Relaxed surfaces of InMoO4 (Cmmm)

Miller indices refer to the conventional cell with roughly a = 6.6 Å, b = 6.8 Å, c = 3.2 Å. A slab's termination, or an adsorbate's site, needn't be the most stable one. Unless it was free, the lattice is the bulk crystal's, which may come from another functional.

A (021) slab with OH added as an adsorbate (HIn8Mo8O33, net moment 3 μB), relaxed in r2SCAN+U with the first 13 atoms held:
50
Lattice="6.6454 0 0 0 9.3366 0 0 0 23.9024" pbc="T T F"
In 0.002 9.23 5.657
O 5.072 1.444 6.848
O 4.985 6.245 6.814
O 1.643 6.254 6.816
O 1.558 1.436 6.851
O 6.638 4.058 7.175
O 3.32 8.757 7.187
Mo 3.318 1.178 7.374
Mo 6.638 5.799 7.365
O 3.305 3.228 7.63
O 6.632 8.088 7.636
In 3.319 6.837 8.15
In 6.643 2.217 8.255
O 3.317 1.253 9.178
O 6.637 5.91 9.184
Mo 3.318 3.456 9.425
Mo 6.639 8.118 9.495
O 1.424 3.245 9.603
O 5.207 3.241 9.603
O 1.89 7.869 9.568
O 4.74 7.873 9.574
O 6.638 0.663 9.74
O 3.316 5.338 9.679
In 3.313 9.015 10.661
In 6.64 4.36 10.774
O 3.319 3.529 11.625
O 6.644 8.214 11.747
O 1.911 0.849 11.783
O 4.722 0.862 11.779
O 1.458 5.607 11.789
O 5.179 5.601 11.788
Mo 6.634 0.85 11.996
Mo 3.318 5.294 11.966
O 3.323 7.522 12.226
O 0.008 2.86 12.269
In 3.308 1.866 13.071
In 0 6.68 13.203
O 3.314 5.313 13.691
O 0.002 0.985 13.827
Mo 3.323 7.751 14.024
O 4.756 2.841 14.25
O 6.634 4.791 14.213
O 3.334 0.121 14.344
O 1.881 2.834 14.258
Mo 6.632 3.025 14.3
O 1.711 7.198 14.562
O 4.935 7.195 14.558
In 3.293 3.925 15.764
O 0.009 2.673 16.162
H 0.254 1.801 16.489

A (021) slab with OH added as an adsorbate (HIn8Mo8O33, net moment 1 μB), relaxed in r2SCAN+U with the first 13 atoms held:
50
Lattice="6.6454 0 0 0 9.3366 0 0 0 23.9024" pbc="T T F"
In 0.002 9.23 5.657
O 5.072 1.444 6.848
O 4.985 6.245 6.814
O 1.643 6.254 6.816
O 1.558 1.436 6.851
O 6.638 4.058 7.175
O 3.32 8.757 7.187
Mo 3.318 1.178 7.374
Mo 6.638 5.799 7.365
O 3.305 3.228 7.63
O 6.632 8.088 7.636
In 3.319 6.837 8.15
In 6.643 2.217 8.255
O 3.318 1.245 9.186
O 6.637 5.92 9.178
Mo 3.317 3.439 9.454
Mo 6.64 8.138 9.466
O 1.412 3.239 9.605
O 5.216 3.238 9.604
O 1.882 7.875 9.582
O 4.749 7.875 9.585
O 6.637 0.67 9.747
O 3.313 5.333 9.662
In 3.318 9.018 10.654
In 6.64 4.341 10.786
O 3.311 3.498 11.605
O 1.876 0.83 11.78
O 4.76 0.843 11.78
O 1.4 5.577 11.846
O 5.23 5.568 11.847
O 6.64 8.221 11.761
Mo 3.314 5.365 11.901
Mo 6.639 0.71 12.101
O 3.32 7.531 12.191
O 0.007 2.758 12.304
In 3.311 1.913 13.029
In 6.64 6.603 13.256
O 3.315 5.444 13.745
O 6.637 0.701 13.814
Mo 3.317 7.68 13.999
O 3.315 0.082 14.198
O 1.831 2.786 14.237
O 4.79 2.823 14.222
Mo 6.629 3.068 14.283
O 6.64 4.799 14.426
O 1.645 7.266 14.539
O 4.99 7.264 14.534
In 3.291 4.145 15.651
O 6.637 2.474 16.075
H 0.602 1.777 16.334

A (021) slab with O2H added as an adsorbate (HIn8Mo8O34, net moment 1 μB), relaxed in r2SCAN+U with the first 13 atoms held:
51
Lattice="6.6454 0 0 0 9.3366 0 0 0 23.9024" pbc="T T F"
In 0.002 9.23 5.657
O 5.072 1.444 6.848
O 4.985 6.245 6.814
O 1.643 6.254 6.816
O 1.558 1.436 6.851
O 6.638 4.058 7.175
O 3.32 8.757 7.187
Mo 3.318 1.178 7.374
Mo 6.638 5.799 7.365
O 3.305 3.228 7.63
O 6.632 8.088 7.636
In 3.319 6.837 8.15
In 6.643 2.217 8.255
O 3.314 1.25 9.178
O 6.636 5.913 9.183
Mo 3.317 3.458 9.426
Mo 6.637 8.121 9.492
O 1.421 3.247 9.605
O 5.207 3.243 9.605
O 1.888 7.868 9.571
O 4.743 7.872 9.577
O 6.643 0.666 9.726
O 3.319 5.339 9.679
In 3.309 9.007 10.662
In 6.641 4.36 10.773
O 3.306 3.526 11.622
O 1.908 0.836 11.791
O 4.726 0.85 11.759
O 1.454 5.594 11.8
O 5.185 5.582 11.808
O 6.644 8.177 11.764
Mo 6.631 0.79 11.989
Mo 3.318 5.29 11.985
O 3.331 7.509 12.229
O 0.003 2.838 12.266
In 3.32 1.862 13.064
In 0.007 6.654 13.235
O 3.313 5.306 13.703
O 6.604 0.921 13.822
Mo 3.333 7.741 14.031
O 4.762 2.845 14.202
Mo 0.024 3.022 14.239
O 3.363 0.114 14.33
O 1.885 2.798 14.286
O 0.032 4.792 14.263
O 1.718 7.208 14.566
O 4.946 7.187 14.572
H 5.797 0.785 15.632
In 3.448 3.816 15.848
O 6.49 2.467 16.058
O 5.67 1.377 16.406

A (021) slab with O2H added as an adsorbate (HIn8Mo8O34, net moment 3 μB), relaxed in r2SCAN+U with the first 13 atoms held:
51
Lattice="6.6454 0 0 0 9.3366 0 0 0 23.9024" pbc="T T F"
In 0.002 9.23 5.657
O 5.072 1.444 6.848
O 4.985 6.245 6.814
O 1.643 6.254 6.816
O 1.558 1.436 6.851
O 6.638 4.058 7.175
O 3.32 8.757 7.187
Mo 3.318 1.178 7.374
Mo 6.638 5.799 7.365
O 3.305 3.228 7.63
O 6.632 8.088 7.636
In 3.319 6.837 8.15
In 6.643 2.217 8.255
O 3.317 1.247 9.185
O 6.636 5.924 9.177
Mo 3.319 3.429 9.457
Mo 6.639 8.139 9.463
O 1.409 3.239 9.612
O 5.22 3.237 9.611
O 1.882 7.884 9.586
O 4.747 7.884 9.59
O 6.636 0.671 9.743
O 3.313 5.326 9.672
In 3.315 9.036 10.66
In 6.641 4.353 10.8
O 3.314 3.545 11.591
O 1.868 0.876 11.77
O 4.762 0.885 11.771
O 1.406 5.616 11.83
O 5.228 5.604 11.835
O 6.639 8.232 11.767
Mo 3.315 5.415 11.899
Mo 6.633 0.71 12.087
O 3.321 7.565 12.197
O 6.644 2.8 12.348
In 3.302 1.962 13.032
In 6.64 6.606 13.276
O 3.313 5.481 13.746
O 6.635 0.709 13.796
Mo 3.318 7.719 14.011
O 3.321 0.123 14.17
O 4.778 2.838 14.258
O 1.853 2.852 14.272
Mo 6.625 3.048 14.294
O 0 4.805 14.371
O 4.987 7.299 14.548
O 1.651 7.298 14.552
In 3.237 4.202 15.606
O 0.001 1.988 15.948
O 6.521 3.252 16.625
H 5.569 3.288 16.853
